Relaxed surfaces of Hg4MnIn2Te8 (I-4m2)

Miller indices refer to the conventional cell with roughly a = 9.2 Å, c = 12.8 Å. A slab's termination, or an adsorbate's site, needn't be the most stable one. Unless it was free, the lattice is the bulk crystal's, which may come from another functional.

A (112) slab (16 Hg, 8 In, 4 Mn and 32 Te atoms), relaxed in r2SCAN+rVV10:
60
Lattice="8.9743 0 0 0 12.7404 0 0 0 32.854" pbc="T T F"
Te 0.158 11.014 7.235
Te 4.664 10.997 7.326
In 2.38 12.258 8.21
Hg 6.978 12.367 8.224
Te 2.475 7.938 9.427
Te 6.846 7.853 9.437
Mn 4.674 9.487 9.647
Te 2.658 1.832 9.661
Te 6.54 1.792 9.829
Hg 0.165 9.446 9.846
Hg 0.114 2.677 10.25
Te 4.668 4.723 11.651
In 6.861 6.452 11.85
Hg 2.283 0.053 11.934
Hg 2.744 6.765 11.907
Te 4.599 11.097 11.892
In 6.858 0.031 12.045
Te 0.276 4.89 11.991
Te 0.102 11.08 12.147
Te 7.19 8.176 14.058
Te 2.424 1.742 14.206
Mn 0.163 3.274 14.182
Hg 4.682 3.667 14.17
Te 2.136 8.163 14.233
Hg 4.661 9.278 14.21
Te 6.898 1.727 14.289
Hg 6.686 6.449 16.145
Te 0.225 11.046 16.118
Te 0.129 4.801 16.433
In 2.467 6.397 16.371
Te 4.74 11.172 16.421
In 2.402 0.027 16.483
Hg 7.157 0.08 16.709
Te 4.644 4.675 16.736
Te 2.733 1.792 18.622
Hg 0.208 2.908 18.645
Te 2.445 8.112 18.648
Te 6.945 8.097 18.565
Mn 4.706 9.644 18.672
Hg 0.187 10.036 18.683
Te 6.653 1.806 18.797
Te 4.766 4.71 20.707
In 6.985 6.401 20.809
Hg 2.125 0.393 20.946
Hg 2.586 6.424 20.922
Te 4.593 11.26 20.863
In 6.982 0.081 21.004
Te 0.269 4.727 20.963
Te 0.2 11.092 21.202
Hg 4.755 9.048 22.604
Hg 4.703 3.075 23.006
Te 7.303 8.162 23.025
Mn 0.194 3.117 23.207
Te 2.211 8.203 23.194
Te 6.997 1.482 23.416
Te 2.394 1.567 23.426
In 2.489 5.888 24.644
Hg 6.865 5.996 24.63
Te 0.205 4.627 25.527
Te 4.71 4.643 25.617

A (100) slab (24 Hg, 12 In, 6 Mn and 48 Te atoms), relaxed in r2SCAN+rVV10:
90
Lattice="12.6425 0 0 0 18.0177 0 0 0 28.3005" pbc="T T F"
Te 1.754 0.003 7.274
Te 1.704 4.51 7.275
Te 1.754 9.012 7.274
Te 1.704 13.518 7.275
Hg 0.383 2.236 8.112
Hg 0.379 6.782 8.113
Hg 0.383 11.245 8.112
Hg 0.379 15.791 8.113
Te 4.849 2.294 9.415
Te 4.85 6.719 9.411
Te 4.849 11.303 9.415
Te 4.85 15.728 9.411
Mn 3.248 4.508 9.522
Mn 3.248 13.517 9.522
Te 10.737 2.508 9.634
Te 10.735 6.503 9.633
Te 10.737 11.517 9.634
Te 10.735 15.512 9.633
In 3.255 0.002 9.688
In 3.255 9.01 9.688
In 9.84 0.002 10.288
In 9.84 9.01 10.288
Te 8.006 4.505 11.682
Te 8.006 13.514 11.682
Hg 12.631 2.142 11.77
Te 1.592 4.508 11.764
Hg 12.625 6.87 11.776
Hg 12.631 11.151 11.77
Te 1.592 13.516 11.764
Hg 12.625 15.879 11.776
Hg 6.028 2.553 11.948
Hg 6.031 6.461 11.942
Hg 6.028 11.562 11.948
Hg 6.031 15.47 11.942
Te 7.709 0.002 12.017
Te 7.709 9.011 12.017
Te 1.727 0 12.075
Te 1.727 9.009 12.075
Te 10.981 2.218 14.147
Te 4.422 6.981 14.148
Te 10.981 11.227 14.147
Te 4.422 15.99 14.148
Mn 9.371 0 14.15
Te 4.422 2.028 14.152
In 3.135 4.504 14.15
In 9.252 4.504 14.15
Te 10.981 6.791 14.153
Mn 9.371 9.009 14.15
Te 4.422 11.036 14.152
In 3.135 13.513 14.15
In 9.252 13.513 14.15
Te 10.981 15.8 14.153
Te 1.727 0 16.226
Te 1.727 9.009 16.226
Te 7.709 9.007 16.283
Te 7.709 18.016 16.283
Hg 6.031 2.548 16.358
Hg 6.028 6.456 16.353
Hg 6.031 11.556 16.358
Hg 6.028 15.465 16.353
Hg 12.625 2.139 16.524
Te 1.592 4.501 16.537
Hg 12.631 6.867 16.53
Hg 12.625 11.148 16.524
Te 1.592 13.51 16.537
Hg 12.631 15.876 16.53
Te 8.006 4.504 16.619
Te 8.006 13.513 16.619
In 9.84 -0.002 18.013
In 9.84 9.007 18.013
In 3.255 -0.002 18.613
In 3.255 9.007 18.613
Te 10.735 2.505 18.667
Te 10.737 6.501 18.667
Te 10.735 11.514 18.667
Te 10.737 15.51 18.667
Mn 3.248 4.501 18.779
Mn 3.248 13.509 18.779
Te 4.85 2.29 18.889
Te 4.849 6.715 18.886
Te 4.85 11.298 18.889
Te 4.849 15.724 18.886
Hg 0.379 2.227 20.187
Hg 0.383 6.773 20.188
Hg 0.379 11.236 20.187
Hg 0.383 15.782 20.188
Te 1.704 4.499 21.025
Te 1.754 9.006 21.027
Te 1.704 13.508 21.025
Te 1.754 18.015 21.027

A (101) slab (16 Hg, 8 In, 4 Mn and 32 Te atoms, net moment 0.4 μB), relaxed in r2SCAN+rVV10 with the first 22 atoms held:
60
Lattice="8.9743 0 0 -0.0692 15.5837 0 0 0 29.0134" pbc="T T F"
Te 0.002 0.001 13.58
Te 7.048 4.09 13.649
Te 4.454 7.793 13.58
Te 2.526 11.882 13.649
Te 1.996 4.021 13.748
Te 8.934 7.53 13.748
Te 6.448 11.813 13.748
Te 4.412 15.322 13.748
Hg 6.564 1.457 14.347
Hg 4.522 4.977 14.347
Hg 2.043 9.249 14.347
Hg 0 12.769 14.347
In 2.317 1.345 14.507
In 6.77 9.136 14.507
Te 0.11 5.272 16.953
Te 4.562 13.064 16.953
Te 2.319 1.346 17.339
Te 6.794 1.403 17.257
Te 4.589 5.203 17.257
Te 6.771 9.137 17.339
Te 2.272 9.195 17.257
Te 0.068 12.995 17.257
In 8.725 15.577 7.929
Te 4.576 2.67 9.664
Te 0.014 10.389 9.705
Te 4.435 10.362 9.741
Te 2.356 6.606 9.775
Te 6.71 6.557 9.791
Te 2.172 14.407 9.847
Te 0.139 2.513 9.905
Te 6.899 14.331 10.109
In 6.79 3.949 10.829
Mn 4.521 7.84 10.83
In 2.202 11.689 10.844
Hg 0.075 7.822 10.936
Mn 0.147 0.059 10.997
Hg 4.674 0.274 11.01
Hg 2.582 4.129 11.007
Hg 6.741 11.395 10.987
Mn 4.566 2.643 18.237
In 2.297 6.519 18.193
Mn 0.017 10.42 18.206
In 6.744 14.347 18.167
Hg 4.552 10.603 18.261
Hg 2.435 14.273 18.269
Hg 0.024 2.941 18.502
Hg 6.995 6.338 18.486
Te 5.071 2.811 20.917
Te 0.054 10.238 20.947
Hg 4.543 0.107 21.029
Te 2.602 6.503 20.999
In 2.306 11.88 21.019
Te 7.002 14.474 20.968
Hg 2.447 3.582 21.08
Te 6.33 6.759 21.129
Te 4.453 10.133 21.102
Hg 6.649 11.777 21.051
Te 1.937 14.61 21.091
Te 0.011 2.468 21.19
Hg 8.935 6.648 21.236

A (101) slab (16 Hg, 8 In, 4 Mn and 32 Te atoms, net moment 0.1 μB), relaxed in r2SCAN+rVV10 with the first 22 atoms held:
60
Lattice="8.9743 0 0 -0.0692 15.5837 0 0 0 29.0134" pbc="T T F"
Te 0.002 0.001 13.58
Te 7.048 4.09 13.649
Te 4.454 7.793 13.58
Te 2.526 11.882 13.649
Te 1.996 4.021 13.748
Te 8.934 7.53 13.748
Te 6.448 11.813 13.748
Te 4.412 15.322 13.748
Hg 6.564 1.457 14.347
Hg 4.522 4.977 14.347
Hg 2.043 9.249 14.347
Hg 0 12.769 14.347
In 2.317 1.345 14.507
In 6.77 9.136 14.507
Te 0.11 5.272 16.953
Te 4.562 13.064 16.953
Te 2.319 1.346 17.339
Te 6.794 1.403 17.257
Te 4.589 5.203 17.257
Te 6.771 9.137 17.339
Te 2.272 9.195 17.257
Te 0.068 12.995 17.257
In 8.711 15.565 7.848
Te 4.562 2.656 9.67
Te 0.007 10.397 9.705
Te 6.695 6.548 9.806
Te 2.355 6.605 9.833
Te 4.442 10.348 9.765
Te 2.168 14.384 9.837
Te 0.115 2.526 9.888
Te 6.858 14.334 10.071
In 6.774 3.928 10.838
Mn 4.526 7.836 10.843
In 2.205 11.686 10.847
Hg 0.046 7.848 10.942
Mn 0.124 0.05 10.968
Hg 4.607 0.224 10.987
Hg 2.518 4.064 10.986
Hg 6.748 11.475 10.972
Mn 4.57 2.651 18.232
Mn 0.022 10.414 18.205
In 6.744 14.342 18.168
In 2.274 6.517 18.26
Hg 4.543 10.605 18.263
Hg 2.433 14.267 18.258
Hg 0.052 2.899 18.43
Hg 7.016 6.392 18.463
Te 5.192 2.671 20.898
Te 0.005 10.073 20.939
Hg 2.765 3.841 21.03
Te 2.159 6.552 21.031
Hg 6.704 11.724 21.04
In 2.2 11.773 21.003
Te 7.015 14.434 20.971
Hg 4.457 15.578 21.042
Te 6.377 6.937 21.083
Te 4.434 10.153 21.103
Te 1.935 14.517 21.101
Te 0.252 2.574 21.2
Hg 8.355 5.168 21.29

A (110) slab (8 Hg, 4 In, 2 Mn and 16 Te atoms, net moment 0.1 μB), relaxed in r2SCAN+rVV10 with the first 11 atoms held:
30
Lattice="8.9743 0 0 0.0692 8.974 0 0 0 26.7731" pbc="T T F"
Te 4.454 2.238 11.987
Te 4.589 6.736 11.987
Te 8.934 2.526 12.106
Te 0.11 6.448 12.106
Hg 0 0 13.233
Mn 4.487 0 13.54
Hg 4.522 4.487 13.848
Te 7.048 4.427 14.975
Te 1.996 4.547 14.975
Te 2.249 0.05 15.093
Te 6.794 8.924 15.093
Hg 0 0 8.406
Te 6.749 4.348 8.544
Te 2.295 4.626 8.544
Te 2.643 0.02 8.607
Te 6.4 8.954 8.607
Mn 0.035 4.487 9.982
Hg 2.217 2.351 10.29
Hg 6.827 6.623 10.29
In 6.682 2.214 10.357
In 2.362 6.76 10.357
In 6.869 2.243 16.77
In 2.175 6.731 16.77
Hg 1.948 2.458 16.887
Hg 7.095 6.516 16.887
Te 4.478 1.876 18.312
Te 4.565 7.098 18.312
Hg 4.522 4.487 18.544
Te 8.855 2.179 18.622
Te 0.188 6.795 18.622

A (101) slab (16 Hg, 8 In, 4 Mn and 32 Te atoms), relaxed in r2SCAN+rVV10 with the first 22 atoms held:
60
Lattice="8.9743 0 0 -0.0692 15.5837 0 0 0 28.8542" pbc="T T F"
Te 4.523 2.625 13.58
Te 2.595 6.714 13.649
Te 0.002 10.417 13.58
Te 7.048 14.506 13.649
Te 0.029 2.362 13.748
Te 6.517 6.645 13.748
Te 4.481 10.154 13.748
Te 1.996 14.437 13.748
Hg 2.112 4.081 14.347
Hg 0.069 7.601 14.347
Hg 6.564 11.873 14.347
Hg 4.522 15.393 14.347
In 6.839 3.969 14.507
In 2.317 11.761 14.507
Te 0.179 0.104 16.953
Te 4.632 7.896 16.953
Te 4.659 0.035 17.257
Te 2.342 4.027 17.257
Te 6.84 3.97 17.339
Te 0.137 7.827 17.257
Te 2.319 11.761 17.339
Te 6.794 11.819 17.257
In 4.377 2.542 7.748
In 8.829 10.334 7.748
Te 0.081 5.262 9.669
Te 4.534 13.054 9.669
Te 6.764 1.401 9.818
Te 4.569 5.184 9.819
Te 2.242 9.193 9.818
Te 0.047 12.976 9.819
Te 2.406 1.408 9.945
Te 6.858 9.199 9.945
In 2.28 6.536 10.821
In 6.732 14.328 10.821
Mn 4.601 2.677 10.919
Hg 0.105 2.785 10.941
Hg 6.914 6.523 10.935
Mn 0.08 10.469 10.919
Hg 4.558 10.576 10.941
Hg 2.393 14.315 10.935
In 2.368 1.374 18.181
Mn 0.107 5.27 18.236
In 6.821 9.166 18.181
Mn 4.559 13.062 18.236
Hg 7.011 1.301 18.302
Hg 4.607 5.443 18.303
Hg 2.489 9.092 18.302
Hg 0.085 13.235 18.303
Te 0.501 5.496 20.93
Te 4.954 13.288 20.93
Te 2.262 1.313 21.002
Hg 8.878 2.797 20.999
Hg 6.836 6.321 20.998
Te 6.714 9.105 21.002
Hg 4.357 10.589 20.999
Hg 2.315 14.113 20.998
Te 6.24 2.006 21.055
Te 4.836 4.423 21.054
Te 1.718 9.797 21.055
Te 0.314 12.215 21.054

A (301) slab (32 Hg, 16 In, 8 Mn and 64 Te atoms), relaxed in r2SCAN+rVV10 with the first 56 atoms held:
120
Lattice="18.0177 0 0 4.5044 19.4914 0 0 0 27.9226" pbc="T T F"
Te 4.504 6.122 11.779
Te 13.513 6.122 11.779
Te 6.701 15.793 11.819
Te 11.317 15.793 11.819
Te 15.71 15.793 11.819
Te 20.326 15.793 11.819
Te 9.009 5.792 11.988
Te 18.018 5.792 11.988
Hg 2.035 7.666 11.98
Hg 6.974 7.666 11.98
Hg 11.044 7.666 11.98
Hg 15.983 7.666 11.98
Mn 4.504 17.362 12.191
In 9.009 17.391 12.198
Mn 13.513 17.362 12.191
In 18.018 17.391 12.198
Te 4.504 12.045 13.013
Te 13.513 12.045 13.013
Te 2.029 2.718 13.343
Te 6.98 2.718 13.343
Te 11.037 2.718 13.343
Te 15.989 2.718 13.343
Te 9.009 12.246 13.348
Te 18.018 12.246 13.348
In 4.504 3.991 13.645
In 13.513 3.991 13.645
Hg 6.539 13.716 13.863
Hg 11.478 13.716 13.863
Hg 15.548 13.716 13.863
Hg 20.487 13.716 13.863
Te 2.196 8.602 14.74
Te 6.812 8.602 14.74
Te 11.205 8.602 14.74
Te 15.821 8.602 14.74
Te 4.504 18.422 14.701
Te 13.513 18.422 14.701
Hg 2.47 0.475 14.901
Hg 6.539 0.475 14.901
Hg 11.478 0.475 14.901
Hg 15.548 0.475 14.901
Te 9.009 18.092 14.909
Te 18.018 18.092 14.909
In 4.504 10.2 15.12
Mn 9.009 10.171 15.113
In 13.513 10.2 15.12
Mn 18.018 10.171 15.113
Te 9.009 4.854 15.935
Te 18.018 4.854 15.935
Te 4.504 5.055 16.27
Te 13.513 5.055 16.27
Te 6.98 15.018 16.264
Te 11.037 15.018 16.264
Te 15.989 15.018 16.264
Te 20.046 15.018 16.264
In 4.504 16.291 16.567
In 13.513 16.291 16.567
Te 4.499 6.854 7.321
Te 9.007 6.862 7.31
Te 13.508 6.854 7.321
Te 18.016 6.862 7.31
Hg 2.248 7.993 8.372
Hg 6.754 7.989 8.368
Hg 11.257 7.993 8.372
Hg 15.763 7.989 8.368
Te 6.679 3.385 8.744
Te 15.688 3.385 8.744
Te 2.324 3.38 8.751
Te 11.333 3.38 8.751
In 9.007 4.793 9.288
In 18.016 4.793 9.288
Mn 4.5 4.913 9.277
Mn 13.509 4.913 9.277
Te 9.006 19.268 10.167
Te 18.015 19.268 10.167
Te 6.478 9.949 10.337
Te 15.486 9.949 10.337
Te 2.519 9.953 10.34
Te 11.528 9.953 10.34
Te 4.497 19.375 10.538
Te 13.506 19.375 10.538
Hg 2.342 1.422 10.838
Hg 6.655 1.436 10.829
Hg 11.351 1.422 10.838
Hg 15.664 1.436 10.829
In 9.001 10.619 11.098
In 18.01 10.619 11.098
Hg 2.1 6.446 16.709
Hg 6.91 6.445 16.71
Hg 11.109 6.446 16.709
Hg 15.919 6.445 16.71
Hg 6.406 12.626 17.326
Hg 11.614 12.627 17.327
Hg 15.415 12.626 17.326
Hg 20.622 12.627 17.327
Te 2.328 1.207 17.717
Te 6.682 1.207 17.716
Te 11.336 1.207 17.717
Te 15.691 1.207 17.716
Te 9.009 11.242 17.657
Te 18.018 11.242 17.657
In 9.01 2.721 17.849
In 18.018 2.721 17.849
Te 4.504 10.786 17.924
Te 13.513 10.786 17.924
Mn 4.505 2.819 17.961
Mn 13.514 2.819 17.961
In 9.008 8.689 18.786
In 18.017 8.689 18.786
Te 2.514 7.789 19.257
Te 6.492 7.789 19.255
Te 11.523 7.789 19.257
Te 15.501 7.789 19.255
Hg 2.245 5.156 20.128
Hg 6.761 5.155 20.128
Hg 11.254 5.156 20.128
Hg 15.77 5.155 20.128
Te 4.503 3.681 20.581
Te 9.008 3.663 20.562
Te 13.512 3.681 20.581
Te 18.017 3.663 20.562
